Relaxed structures: F-43m CuI(110) on R-3c LaAlO3(11-20)

3 cells of CuI(110) on 2 of LaAlO3(11-20), with [1-1-2] along [2-201]; the film is strained by +3.2% and +2.9% in the plane and −2.5% along its normal. The learned potential PET-MAD placed the film on the substrate, for up to three pairs of terminations. DFT then relaxed up to 6 Å on each side of the interface, with the rest of the substrate held and the rest of the film rigid, and the same atoms of each slab alone.

The interface (28 Al, 27 Cu, 27 I, 28 La and 84 O atoms), relaxed in r2SCAN+rVV10:
194
Lattice="-0.0204 7.5582 0 -10.6788 0 0 0 0 50.4" pbc="T T F"
O -7.018 0.018 6.966
O -1.679 0.018 6.966
O -9.016 3.761 6.963
O -3.677 3.761 6.963
La -8.016 1.891 7.931
La -2.677 1.891 7.931
O -10.692 5.671 7.87
La -8.026 5.672 7.889
O -5.353 5.671 7.87
La -2.687 5.672 7.889
O -5.345 1.888 7.994
O -0.005 1.888 7.994
Al -10.479 3.797 8.056
Al -5.139 3.797 8.056
Al -5.572 7.542 8.057
Al -0.233 7.542 8.057
O -6.788 3.825 9.066
O -1.448 3.825 9.066
O -9.264 7.513 9.075
O -3.925 7.513 9.075
O -9.502 3.83 9.566
O -4.162 3.83 9.566
O -6.55 7.504 9.566
O -1.21 7.504 9.566
O -8.012 1.89 10.55
O -2.673 1.89 10.55
Al -8.012 0.007 10.654
Al -2.673 0.007 10.654
La -5.344 1.89 10.657
La -0.005 1.89 10.657
Al -8.017 3.771 10.652
Al -2.678 3.771 10.652
O -8.025 5.668 10.745
La -5.354 5.671 10.677
O -2.686 5.668 10.745
La -0.015 5.671 10.677
O -9.459 0.08 11.87
O -4.12 0.08 11.87
O -6.569 3.7 11.867
O -1.229 3.7 11.867
O -6.806 0.086 12.135
O -1.466 0.086 12.135
O -9.224 3.691 12.135
O -3.884 3.691 12.135
O -5.355 5.669 13.18
O -0.015 5.669 13.18
Al -5.339 0 13.331
Al 0 0 13.331
La -8.014 1.89 13.331
La -2.675 1.89 13.331
Al -5.35 3.779 13.331
Al -0.01 3.779 13.331
La -8.024 5.669 13.331
La -2.685 5.669 13.331
O -5.345 1.89 13.481
O -0.005 1.89 13.481
O -6.76 3.885 14.593
O -1.42 3.885 14.593
O -9.289 7.452 14.593
O -3.95 7.452 14.593
O -9.43 3.885 14.743
O -4.09 3.885 14.743
O -6.619 7.452 14.743
O -1.28 7.452 14.743
O -8.014 1.89 15.855
O -2.675 1.89 15.855
Al -8.009 0 16.006
Al -2.67 0 16.006
La -5.345 1.89 16.006
La -0.005 1.89 16.006
Al -8.019 3.779 16.006
Al -2.68 3.779 16.006
La -5.355 5.669 16.006
La -0.015 5.669 16.006
O -8.024 5.669 16.156
O -2.685 5.669 16.156
O -9.419 0.106 17.268
O -4.08 0.106 17.268
O -6.609 3.673 17.268
O -1.27 3.673 17.268
O -6.75 0.106 17.418
O -1.41 0.106 17.418
O -9.279 3.673 17.418
O -3.939 3.673 17.418
O -5.355 5.669 18.53
O -0.015 5.669 18.53
Al -5.339 0 18.68
Al 0 0 18.68
La -8.014 1.89 18.68
La -2.675 1.89 18.68
Al -5.35 3.779 18.68
Al -0.01 3.779 18.68
La -8.024 5.669 18.68
La -2.685 5.669 18.68
O -5.345 1.89 18.831
O -0.005 1.89 18.831
O -6.818 3.862 19.892
O -1.475 3.857 19.877
O -9.228 7.473 19.884
O -3.889 7.48 19.865
O -4.133 3.85 20.149
O -1.236 7.489 20.147
O -9.474 3.856 20.174
O -6.575 7.484 20.17
O -8.021 1.89 21.308
La -5.351 1.895 21.343
O -2.676 1.89 21.294
La -0.005 1.882 21.343
Al -8.017 3.793 21.384
Al -2.671 3.799 21.36
La -5.347 5.67 21.366
O -2.684 5.67 21.432
La -0.031 5.668 21.364
Al -8.035 7.544 21.378
Al -2.706 7.539 21.352
O -8.021 5.668 21.499
O -4.198 0.038 22.423
O -9.488 0.019 22.471
O -6.557 3.746 22.497
O -1.173 3.741 22.453
O -1.466 0.001 22.915
O -3.879 3.784 22.922
O -6.831 0.04 23.013
O -9.199 3.749 23.025
Al -5.475 3.783 23.916
Al -10.557 7.556 23.916
Al -5.159 0.032 23.984
O -5.313 1.925 24.016
O -0.022 1.855 24.02
Al -0.176 3.744 23.966
O -5.342 5.677 23.981
O -0.044 5.66 24.011
La -2.686 1.869 24.057
La -8.02 5.68 24.145
La -2.693 5.686 24.142
La -8.001 1.881 24.185
O -3.647 0.042 24.973
O -1.645 3.714 25.047
O -6.826 3.808 25.145
O -9.183 7.522 25.091
I -6.437 0.295 26.919
Cu -6.387 3.752 26.942
Cu -9.115 0.534 26.978
I -9.745 3.139 27.022
Cu -1.775 3.351 26.989
I -3.256 5.454 27.398
Cu -5.461 1.952 28.652
I -2.799 1.823 28.801
I -10.025 6.878 29.016
Cu -1.954 6.945 29.033
Cu -9.069 4.466 29.159
I -6.474 4.276 29.314
I -6.343 0.617 30.986
Cu -1.985 3.068 30.967
Cu -8.972 0.629 31.062
I -10.022 3.048 31.11
I -2.788 5.58 31.139
Cu -5.348 5.824 31.24
I -2.822 1.834 33.129
Cu -5.453 1.891 33.13
Cu -9.02 4.411 33.13
I -6.389 4.353 33.129
I -9.955 6.873 33.129
Cu -1.907 6.93 33.13
Cu -9.009 0.632 35.194
I -6.378 0.574 35.193
I -9.945 3.094 35.193
Cu -1.897 3.151 35.194
I -2.832 5.613 35.193
Cu -5.463 5.67 35.194
I -2.822 1.834 37.257
Cu -5.453 1.891 37.258
Cu -9.02 4.411 37.258
I -6.389 4.353 37.257
I -9.955 6.873 37.257
Cu -1.907 6.93 37.258
I -6.423 0.506 39.245
I -9.989 3.026 39.245
I -2.877 5.545 39.245
Cu -9.029 0.592 39.461
Cu -1.917 3.111 39.461
Cu -5.483 5.63 39.461
I -2.929 1.673 41.347
I -6.495 4.192 41.347
I -10.062 6.712 41.347
Cu -5.579 1.696 41.413
Cu -9.146 4.215 41.413
Cu -2.033 6.735 41.413
Cu -8.681 1.091 42.343
Cu -1.569 3.611 42.343
Cu -5.135 6.13 42.343
I -6.466 0.445 43.451
I -10.032 2.965 43.451
I -2.92 5.484 43.451

The strained slab of F-43m CuI(110) alone (27 Cu and 27 I atoms), relaxed in r2SCAN+rVV10:
54
Lattice="-0.0204 7.5582 0 -10.6788 0 0 0 0 30.24" pbc="T T F"
I -6.731 0.557 6.883
I -10.304 3.08 6.881
I -3.192 5.596 6.888
Cu -8.954 1.262 8.071
Cu -1.835 3.791 8.092
Cu -5.4 6.31 8.095
Cu -5.374 1.38 8.867
I -2.826 1.544 8.939
Cu -8.936 3.87 8.864
I -6.39 4.06 8.941
Cu -1.825 6.409 8.866
I -9.956 6.583 8.943
Cu -9.092 0.604 10.782
Cu -1.988 3.12 10.783
Cu -5.549 5.64 10.782
I -6.46 0.495 11.065
I -10.027 3.015 11.067
I -2.917 5.533 11.065
I -2.845 1.839 13.037
Cu -5.476 1.896 13.038
Cu -9.042 4.416 13.038
I -6.411 4.358 13.037
I -9.978 6.878 13.037
Cu -1.93 6.935 13.038
Cu -9.032 0.637 15.102
I -6.401 0.579 15.101
I -9.967 3.099 15.101
Cu -1.919 3.156 15.102
I -2.855 5.618 15.101
Cu -5.486 5.676 15.102
I -2.845 1.839 17.165
Cu -5.476 1.896 17.166
Cu -9.042 4.416 17.166
I -6.411 4.358 17.165
I -9.978 6.878 17.165
Cu -1.93 6.935 17.166
I -6.445 0.511 19.153
I -10.012 3.031 19.153
I -2.899 5.55 19.153
Cu -9.052 0.597 19.369
Cu -1.939 3.116 19.369
Cu -5.505 5.635 19.369
Cu -5.602 1.701 21.321
I -2.951 1.678 21.255
Cu -9.168 4.22 21.321
I -6.518 4.197 21.255
I -10.084 6.717 21.255
Cu -2.056 6.74 21.321
Cu -8.704 1.096 22.252
Cu -1.591 3.616 22.252
Cu -5.158 6.135 22.252
I -6.488 0.45 23.36
I -10.054 2.97 23.36
I -2.942 5.489 23.36

The interface (28 Al, 27 Cu, 27 I, 28 La and 84 O atoms), relaxed in r2SCAN+rVV10:
194
Lattice="-0.0204 7.5582 0 -10.6788 0 0 0 0 50.4" pbc="T T F"
O -8.99 0.021 6.944
O -3.65 0.021 6.944
O -7.043 3.759 6.946
O -1.704 3.759 6.946
O -5.355 5.668 7.839
O -0.015 5.668 7.839
La -8.014 1.893 7.929
La -2.674 1.893 7.929
La -8.025 5.67 7.885
La -2.686 5.67 7.885
O -10.682 1.89 7.972
O -5.343 1.89 7.972
Al -5.569 3.799 8.034
Al -0.229 3.799 8.034
Al -10.48 7.539 8.033
Al -5.141 7.539 8.033
O -9.275 3.832 9.098
O -3.936 3.832 9.098
O -6.774 7.505 9.094
O -1.435 7.505 9.094
O -6.558 3.844 9.523
O -1.219 3.844 9.523
O -9.491 7.489 9.521
O -4.151 7.489 9.521
O -8.014 1.889 10.531
O -2.675 1.889 10.531
Al -8.024 0.007 10.648
Al -2.685 0.007 10.648
Al -8.004 3.772 10.649
Al -2.665 3.772 10.649
La -5.345 1.892 10.653
La -0.006 1.892 10.653
La -5.355 5.67 10.667
La -0.016 5.67 10.667
O -8.023 5.67 10.754
O -2.683 5.67 10.754
O -6.634 0.082 11.941
O -1.295 0.082 11.941
O -9.393 3.697 11.944
O -4.053 3.697 11.944
O -9.291 0.105 12.051
O -3.952 0.105 12.051
O -6.736 3.671 12.05
O -1.396 3.671 12.05
O -5.355 5.669 13.176
O -0.015 5.669 13.176
Al -5.339 0 13.326
Al 0 0 13.326
La -8.014 1.89 13.326
La -2.675 1.89 13.326
Al -5.35 3.779 13.326
Al -0.01 3.779 13.326
La -8.024 5.669 13.326
La -2.685 5.669 13.326
O -5.345 1.89 13.477
O -0.005 1.89 13.477
O -6.76 3.885 14.588
O -1.42 3.885 14.588
O -9.289 7.452 14.588
O -3.95 7.452 14.588
O -9.43 3.885 14.739
O -4.09 3.885 14.739
O -6.619 7.452 14.739
O -1.28 7.452 14.739
O -8.014 1.89 15.851
O -2.675 1.89 15.851
Al -8.009 0 16.001
Al -2.67 0 16.001
La -5.345 1.89 16.001
La -0.005 1.89 16.001
Al -8.019 3.779 16.001
Al -2.68 3.779 16.001
La -5.355 5.669 16.001
La -0.015 5.669 16.001
O -8.024 5.669 16.151
O -2.685 5.669 16.151
O -9.419 0.106 17.263
O -4.08 0.106 17.263
O -6.609 3.673 17.263
O -1.27 3.673 17.263
O -6.75 0.106 17.414
O -1.41 0.106 17.414
O -9.279 3.673 17.414
O -3.939 3.673 17.414
O -5.355 5.669 18.525
O -0.015 5.669 18.525
Al -5.339 0 18.676
Al 0 0 18.676
La -8.014 1.89 18.676
La -2.675 1.89 18.676
Al -5.35 3.779 18.676
Al -0.01 3.779 18.676
La -8.024 5.669 18.676
La -2.685 5.669 18.676
O -5.345 1.89 18.826
O -0.005 1.89 18.826
O -3.963 3.89 19.945
O -9.305 3.899 19.971
O -6.739 7.437 19.975
O -1.394 7.447 19.963
O -6.642 3.872 20.087
O -1.304 3.865 20.063
O -9.403 7.468 20.088
O -4.061 7.475 20.062
O -8.01 1.889 21.241
O -2.668 1.89 21.226
La -5.343 1.893 21.348
La -0.011 1.883 21.35
Al -2.709 3.778 21.345
La -5.349 5.674 21.344
Al -2.641 0.002 21.358
Al -8.041 3.78 21.378
La -0.019 5.659 21.351
Al -8.007 7.557 21.377
O -8.029 5.669 21.535
O -2.687 5.669 21.468
O -6.576 0.099 22.536
O -1.189 0.064 22.501
O -9.464 3.67 22.52
O -4.181 3.71 22.456
O -3.897 0.087 22.886
O -1.446 3.705 22.882
O -9.219 0.079 22.988
O -6.812 3.711 22.981
Al -5.479 0.038 23.932
Al -10.527 3.744 23.941
O -10.693 5.636 23.937
O -5.335 5.701 23.914
Al -0.172 0.004 23.989
Al -5.157 3.776 23.985
La -2.691 5.65 24.02
O -5.321 1.895 24.128
La -8.006 5.668 24.108
La -8 1.886 24.222
La -2.679 1.914 24.178
O -0.044 1.889 24.156
O -3.649 3.863 24.982
O -9.136 3.792 25.117
O -1.67 7.447 25.066
O -6.847 7.535 25.164
Cu -6.437 6.829 26.909
I -6.328 4.231 26.968
Cu -9.049 4.409 26.976
I -9.709 7.008 26.993
Cu -1.76 7.166 27.011
I -2.957 1.862 27.429
I -2.685 5.727 28.909
Cu -5.34 5.824 28.904
I -6.289 0.695 29.071
Cu -8.871 0.773 29.111
I -9.842 3.203 29.054
Cu -1.747 3.322 29.138
I -6.216 4.483 31.031
Cu -1.805 6.999 31.023
Cu -8.844 4.534 31.082
I -9.848 6.961 31.1
I -2.661 1.914 31.174
Cu -5.245 2.066 31.164
Cu -8.856 0.743 33.144
I -6.225 0.685 33.142
I -9.792 3.205 33.142
Cu -1.744 3.262 33.144
I -2.679 5.724 33.142
Cu -5.31 5.782 33.144
I -2.669 1.945 35.207
Cu -5.3 2.002 35.208
Cu -8.866 4.522 35.208
I -6.235 4.464 35.207
I -9.802 6.984 35.207
Cu -1.754 7.041 35.208
Cu -8.856 0.743 37.272
I -6.225 0.685 37.271
I -9.792 3.205 37.271
Cu -1.744 3.262 37.272
I -2.679 5.724 37.271
Cu -5.31 5.782 37.272
I -2.713 1.877 39.259
I -6.28 4.396 39.259
I -9.846 6.916 39.259
Cu -5.32 1.962 39.475
Cu -8.886 4.482 39.475
Cu -1.774 7.001 39.475
Cu -8.982 0.547 41.427
I -6.332 0.524 41.361
I -9.898 3.044 41.361
Cu -1.87 3.067 41.427
Cu -5.436 5.586 41.427
I -2.786 5.563 41.361
Cu -4.972 2.462 42.357
Cu -8.538 4.982 42.357
Cu -1.426 7.501 42.357
I -2.756 1.816 43.465
I -6.322 4.335 43.465
I -9.889 6.855 43.465

The interface (28 Al, 27 Cu, 27 I, 28 La and 84 O atoms), relaxed in r2SCAN+rVV10:
194
Lattice="-0.0204 7.5582 0 -10.6788 0 0 0 0 50.4" pbc="T T F"
O -9.022 0.021 6.911
O -3.682 0.021 6.911
O -9.048 3.772 6.956
O -3.709 3.772 6.956
O -5.52 5.679 7.758
O -0.18 5.679 7.758
La -8.076 1.896 7.899
O -5.452 1.883 7.925
La -2.736 1.896 7.899
O -0.112 1.883 7.925
La -8.083 5.682 7.88
La -2.744 5.682 7.88
Al -10.54 3.81 8.025
Al -5.201 3.81 8.025
Al -10.53 7.535 8.003
Al -5.19 7.535 8.003
O -6.767 3.824 9.108
O -1.428 3.824 9.108
O -6.718 7.517 9.186
O -1.378 7.517 9.186
O -9.435 7.45 9.428
O -4.096 7.45 9.428
O -9.489 3.871 9.496
O -4.15 3.871 9.496
O -8.032 1.891 10.499
O -2.693 1.891 10.499
Al -8.014 0.006 10.623
Al -2.675 0.006 10.623
La -5.359 1.877 10.626
La -0.02 1.877 10.626
Al -8.011 3.773 10.622
Al -2.672 3.773 10.622
O -7.969 5.666 10.742
La -5.397 5.689 10.65
O -2.629 5.666 10.742
La -0.058 5.689 10.65
O -6.587 3.672 11.866
O -1.248 3.672 11.866
O -9.346 0.093 11.976
O -6.683 0.099 11.97
O -4.007 0.093 11.976
O -1.344 0.099 11.97
O -9.243 3.693 12.086
O -3.903 3.693 12.086
O -5.355 5.669 13.15
O -0.015 5.669 13.15
Al -5.339 0 13.301
Al 0 0 13.301
La -8.014 1.89 13.301
La -2.675 1.89 13.301
Al -5.35 3.779 13.301
Al -0.01 3.779 13.301
La -8.024 5.669 13.301
La -2.685 5.669 13.301
O -5.345 1.89 13.451
O -0.005 1.89 13.451
O -6.76 3.885 14.563
O -1.42 3.885 14.563
O -9.289 7.452 14.563
O -3.95 7.452 14.563
O -9.43 3.885 14.713
O -4.09 3.885 14.713
O -6.619 7.452 14.713
O -1.28 7.452 14.713
O -8.014 1.89 15.825
O -2.675 1.89 15.825
Al -8.009 0 15.975
Al -2.67 0 15.975
La -5.345 1.89 15.975
La -0.005 1.89 15.975
Al -8.019 3.779 15.975
Al -2.68 3.779 15.975
La -5.355 5.669 15.975
La -0.015 5.669 15.975
O -8.024 5.669 16.126
O -2.685 5.669 16.126
O -9.419 0.106 17.238
O -4.08 0.106 17.238
O -6.609 3.673 17.238
O -1.27 3.673 17.238
O -6.75 0.106 17.388
O -1.41 0.106 17.388
O -9.279 3.673 17.388
O -3.939 3.673 17.388
O -5.355 5.669 18.5
O -0.015 5.669 18.5
Al -5.339 0 18.65
Al 0 0 18.65
La -8.014 1.89 18.65
La -2.675 1.89 18.65
Al -5.35 3.779 18.65
Al -0.01 3.779 18.65
La -8.024 5.669 18.65
La -2.685 5.669 18.65
O -5.345 1.89 18.801
O -0.005 1.89 18.801
O -9.265 7.461 19.893
O -3.913 7.454 19.868
O -9.35 3.89 19.966
O -6.691 3.892 19.995
O -4.022 3.888 19.998
O -1.346 3.896 20.002
O -6.596 7.444 20.096
O -1.26 7.434 20.099
O -7.959 1.888 21.174
O -2.613 1.888 21.164
Al -8.003 0.005 21.347
Al -2.669 0.007 21.34
La -5.392 1.895 21.314
La -0.05 1.898 21.319
Al -8.04 3.774 21.326
Al -2.686 3.771 21.344
La -5.354 5.673 21.311
La -0.017 5.651 21.32
O -8.042 5.669 21.483
O -2.699 5.668 21.506
O -4.158 0.132 22.436
O -9.452 0.128 22.515
O -9.459 3.636 22.496
O -4.052 3.619 22.58
O -6.755 3.7 22.801
O -1.399 3.685 22.812
O -6.785 0.084 22.86
O -1.454 0.1 22.873
O -5.407 5.674 23.847
Al -10.57 0.013 23.917
Al -5.19 0.039 23.929
Al -5.249 3.737 23.896
Al -10.531 3.767 23.943
O -0.13 5.671 23.89
La -8.029 5.666 24.038
La -2.733 5.667 24.05
La -8.077 1.895 24.175
O -5.501 1.882 24.17
La -2.717 1.926 24.186
O -0.126 1.886 24.218
O -3.626 -0.001 24.938
O -9.025 3.869 24.967
O -9.195 7.431 25.094
O -3.977 3.843 25.162
Cu -4.73 4.492 26.792
Cu -8.928 6.988 26.945
I -1.481 4.388 27
I -5.965 6.79 26.989
I -8.821 1.999 27.518
Cu -0.566 2.27 28.087
Cu -4.853 0.688 28.863
I -2.119 0.527 28.984
I -5.336 3.258 28.983
I -9.056 5.792 29.161
Cu -0.952 5.766 29.161
Cu -7.897 3.479 29.393
Cu -1.028 1.976 30.886
Cu -4.552 4.587 31.107
I -5.485 7.042 31.11
I -9.079 2 31.237
I -1.93 4.453 31.157
Cu -8.092 7.16 31.154
Cu -4.526 0.814 33.18
I -1.895 0.756 33.179
Cu -8.092 3.333 33.18
I -5.461 3.276 33.179
I -9.027 5.795 33.179
Cu -0.98 5.853 33.18
I -9.017 2.016 35.243
Cu -0.97 2.073 35.245
I -1.905 4.535 35.243
Cu -4.536 4.593 35.245
Cu -8.102 7.112 35.245
I -5.471 7.055 35.243
Cu -4.526 0.814 37.309
I -1.895 0.756 37.307
Cu -8.092 3.333 37.309
I -5.461 3.276 37.307
I -9.027 5.795 37.307
Cu -0.98 5.853 37.309
I -9.062 1.948 39.295
I -1.949 4.468 39.295
I -5.516 6.987 39.295
Cu -0.989 2.033 39.512
Cu -4.556 4.553 39.512
Cu -8.122 7.072 39.512
I -2.002 0.595 41.397
I -5.568 3.115 41.397
I -9.134 5.634 41.397
Cu -4.652 0.618 41.464
Cu -8.218 3.138 41.464
Cu -1.106 5.657 41.464
Cu -7.754 0.014 42.394
Cu -0.641 2.533 42.394
Cu -4.208 5.053 42.394
I -9.104 1.887 43.502
I -1.992 4.406 43.502
I -5.558 6.926 43.502
